Relaxed surfaces of B3N3Te2Li4 (P321)

Miller indices refer to the conventional cell with roughly a = 4.3 Å, c = 10.8 Å. A slab's termination, or an adsorbate's site, needn't be the most stable one. Unless it was free, the lattice is the bulk crystal's, which may come from another functional.

A (0001) slab (3 B, 4 Li, 3 N and 2 Te atoms), relaxed in r2SCAN+rVV10 with the first 3 atoms held:
12
Lattice="4.3304 0 0 -2.1652 3.7502 0 0 0 22.4249" pbc="T T F"
Li 0 0 9.992
Te 2.165 1.25 10.765
Li 0 2.5 11.794
B 1.445 0 6.922
N 0.72 1.249 6.92
B 3.608 1.251 6.922
N -1.444 2.502 6.92
B 1.443 2.499 6.922
N 0.723 3.75 6.92
Li 2.165 1.25 13.572
Te 0 2.5 14.631
Li 0 0 15.458

A (0001) slab (3 B, 4 Li, 3 N and 2 Te atoms), relaxed in r2SCAN+rVV10:
12
Lattice="4.3304 0 0 -2.1652 3.7502 0 0 0 23.5881" pbc="T T F"
Li 2.165 1.25 7.007
Te 0 2.5 7.893
Li 0 0 8.78
B 1.446 0 11.794
N 2.89 0 11.794
N 0.72 1.247 11.794
B -0.723 1.253 11.794
N -1.445 2.503 11.794
B 1.442 2.498 11.794
Li 0 0 14.808
Te 2.165 1.25 15.695
Li 0 2.5 16.581

A (0001) slab (6 B, 8 Li, 6 N and 4 Te atoms), relaxed in r2SCAN+rVV10 with the first 14 atoms held:
24
Lattice="4.3304 0 0 -2.1652 3.7502 0 0 0 33.4513" pbc="T T F"
Te 2.165 1.25 10.765
Li 0 2.5 11.794
Li 2.165 1.25 13.492
Te 0 2.5 14.521
Li 0 0 15.295
B 1.447 0 18.156
N 2.892 0 18.156
N 0.719 1.246 18.156
B -0.724 1.254 18.156
N -1.446 2.504 18.156
B 1.441 2.497 18.156
Li 0 0 21.018
Te 2.165 1.25 21.792
Li 0 2.5 22.82
B 1.445 0 6.91
N 0.72 1.249 6.907
B 3.608 1.251 6.91
N -1.444 2.502 6.907
B 1.443 2.499 6.91
N 0.723 3.75 6.907
Li 0 0 9.927
Li 2.165 1.25 24.598
Te 0 2.5 25.657
Li 0 0 26.484
